Relaxed structures: Pm-3m Ba3SnO(110) on Pm-3m NbRh3(110)

1 cell of Ba3SnO(110) on 2 of NbRh3(110), with [001] along [1-10]; the film is strained by +0.4% and +0.4% in the plane and −0.1% along its normal. The learned potential PET-MAD placed the film on the substrate, for up to three pairs of terminations. DFT then relaxed up to 6 Å on each side of the interface, with the rest of the substrate held and the rest of the film rigid, and the same atoms of each slab alone.

The interface (9 Ba, 10 Nb, 3 O, 30 Rh and 3 Sn atoms), relaxed in r2SCAN+rVV10:
55
Lattice="0 5.4584 0 -7.7194 0 0 0 0 38.4" pbc="T T F"
Rh -3.861 5.45 7.079
Rh -0.002 5.45 7.079
Nb -3.86 2.726 7.16
Nb 0 2.726 7.16
Rh -5.789 1.375 8.258
Rh -1.93 1.375 8.258
Rh -5.791 4.073 8.258
Rh -1.931 4.073 8.258
Nb -3.861 0 9.686
Nb -0.001 0 9.686
Rh -3.86 2.725 9.677
Rh -0.001 2.725 9.677
Rh -5.79 1.361 11.051
Rh -1.93 1.361 11.051
Rh -5.789 4.092 11.052
Rh -1.93 4.092 11.052
Rh -3.86 0 12.417
Rh 0 0 12.417
Nb -3.86 2.729 12.417
Nb 0 2.729 12.417
Rh -5.79 1.365 13.781
Rh -1.93 1.365 13.781
Rh -5.79 4.094 13.781
Rh -1.93 4.094 13.781
Rh -7.715 2.728 15.138
Rh -3.861 2.729 15.132
Nb -3.85 5.457 15.161
Nb -0.015 5.456 15.157
Rh -5.806 1.365 16.479
Rh -1.921 1.364 16.456
Rh -5.806 4.091 16.481
Rh -1.921 4.088 16.459
Rh -3.889 0.001 17.784
Rh -7.707 5.457 17.805
Nb -3.943 2.725 17.896
Nb -7.611 2.728 18.014
Rh -2.008 1.388 19.062
Rh -2.019 4.08 19.065
Rh -5.697 1.366 19.266
Rh -5.684 4.071 19.272
Ba -0.251 5.407 20.892
Sn -6.095 2.684 21.662
Ba -2.682 2.629 21.75
O -2.364 5.317 22.505
Ba -4.524 5.371 23.733
Ba -0.794 5.279 24.317
Ba -6.238 2.59 26.009
Sn -2.378 2.589 26.011
O -6.236 5.32 26.008
Ba -0.666 5.319 27.709
Ba -4.475 5.316 28.126
Sn -6.352 2.587 29.677
O -2.023 5.316 29.886
Ba -2.53 2.591 29.974
Ba -7.681 5.317 31.331

The strained slab of Pm-3m Ba3SnO(110) alone (9 Ba, 3 O and 3 Sn atoms), relaxed in r2SCAN+rVV10:
15
Lattice="0 5.4584 0 -7.7194 0 0 0 0 24" pbc="T T F"
Ba -7.713 5.297 6.636
Ba -2.606 2.561 8.095
O -2.045 5.306 8.105
Sn -6.415 2.567 8.359
Ba -4.495 5.295 10.03
Ba -0.663 5.293 10.221
Ba -6.3 2.566 12.029
Sn -2.441 2.565 12.031
O -6.299 5.296 12.028
Ba -0.729 5.295 13.729
Ba -4.538 5.293 14.146
Sn -6.414 2.563 15.697
O -2.085 5.292 15.906
Ba -2.593 2.567 15.994
Ba -0.024 5.293 17.351

The interface (9 Ba, 10 Nb, 3 O, 30 Rh and 3 Sn atoms), relaxed in r2SCAN+rVV10:
55
Lattice="0 5.4584 0 -7.7194 0 0 0 0 38.4" pbc="T T F"
Rh -5.784 4.482 6.706
Rh -1.924 4.482 6.706
Nb -3.86 0.073 7.935
Nb 0 0.073 7.935
Rh -3.86 2.753 7.946
Rh 0 2.753 7.946
Rh -5.79 1.392 9.254
Rh -1.931 1.392 9.254
Rh -5.788 4.101 9.266
Rh -1.929 4.101 9.266
Rh -3.86 0.003 10.616
Rh 0 0.003 10.616
Nb -3.861 2.731 10.585
Nb -0.001 2.731 10.585
Rh -5.789 1.357 11.981
Rh -1.93 1.357 11.981
Rh -5.79 4.09 11.973
Rh -1.93 4.09 11.973
Nb -3.86 0 13.325
Nb 0 0 13.325
Rh -3.86 2.729 13.325
Rh 0 2.729 13.325
Rh -5.791 1.364 14.686
Rh -1.929 1.365 14.678
Rh -5.791 4.103 14.685
Rh -1.935 4.1 14.679
Rh -7.711 0.029 16.049
Rh -3.865 0.011 16.053
Nb -3.894 2.719 16.064
Nb -7.667 2.751 16.081
Rh -1.905 1.42 17.38
Rh -1.916 4.114 17.385
Rh -5.803 1.368 17.45
Rh -5.805 4.106 17.451
Nb -0.121 0.022 18.695
Rh -3.837 2.736 18.682
Rh -0.046 2.787 18.742
Nb -3.695 0.126 18.755
Rh -2.079 4.23 20.097
Rh -5.674 4.619 20.068
Ba -5.849 1.957 20.983
Sn -3.829 4.726 22.172
Ba -0.187 4.681 22.441
O -7.639 1.954 22.929
Ba -2.062 2.003 24.171
Ba -5.895 1.928 24.602
O -3.744 1.966 26.388
Sn -7.606 4.694 26.391
Ba -3.746 4.695 26.389
Ba -5.894 1.966 28.089
Ba -1.983 1.963 28.506
Sn -3.86 4.692 30.057
O -7.25 1.963 30.266
Ba -0.038 4.696 30.354
Ba -5.189 1.964 31.711

The interface (9 Ba, 10 Nb, 3 O, 30 Rh and 3 Sn atoms), relaxed in r2SCAN+rVV10:
55
Lattice="0 5.4584 0 -7.7194 0 0 0 0 38.4" pbc="T T F"
Rh -5.788 1.336 6.929
Rh -1.929 1.336 6.929
Rh -5.787 4.115 6.93
Rh -1.927 4.115 6.93
Nb -3.859 0.002 8.114
Nb 0 0.002 8.114
Rh -3.859 2.73 8.22
Rh 0.001 2.73 8.22
Rh -5.789 1.363 9.544
Rh -1.929 1.363 9.544
Rh -5.79 4.095 9.545
Rh -1.93 4.095 9.545
Rh -3.859 0 10.906
Rh 0 0 10.906
Nb -3.86 2.732 10.871
Nb 0 2.732 10.871
Rh -5.79 1.365 12.243
Rh -1.93 1.365 12.243
Rh -5.79 4.094 12.243
Rh -1.93 4.094 12.243
Nb -3.86 0 13.608
Nb 0 0 13.608
Rh -3.86 2.729 13.608
Rh 0 2.729 13.608
Rh -5.79 1.362 14.982
Rh -1.929 1.362 14.983
Rh -5.789 4.098 14.982
Rh -1.929 4.098 14.983
Rh -3.856 0.002 16.319
Nb -7.708 2.731 16.304
Nb -3.861 2.731 16.334
Rh 0 0.002 16.364
Rh -5.809 1.339 17.784
Rh -1.891 1.369 17.786
Rh -5.808 4.126 17.785
Rh -1.891 4.095 17.786
Nb -3.816 0.003 18.756
Rh -7.653 2.733 18.962
Rh -3.942 2.731 18.983
Nb -0.035 0.001 19.099
Ba -2.128 2.719 21.021
Ba -4.726 5.399 22.081
Sn -0.493 5.444 22.223
O -4.29 2.774 22.677
Ba -6.384 2.701 24.128
Ba -2.616 2.699 24.443
O -0.477 2.71 26.234
Sn -4.338 5.438 26.237
Ba -0.479 5.439 26.234
Ba -2.627 2.71 27.934
Ba -6.436 2.707 28.352
Sn -0.593 5.436 29.903
O -3.983 2.707 30.111
Ba -4.49 5.44 30.2
Ba -1.922 2.708 31.556
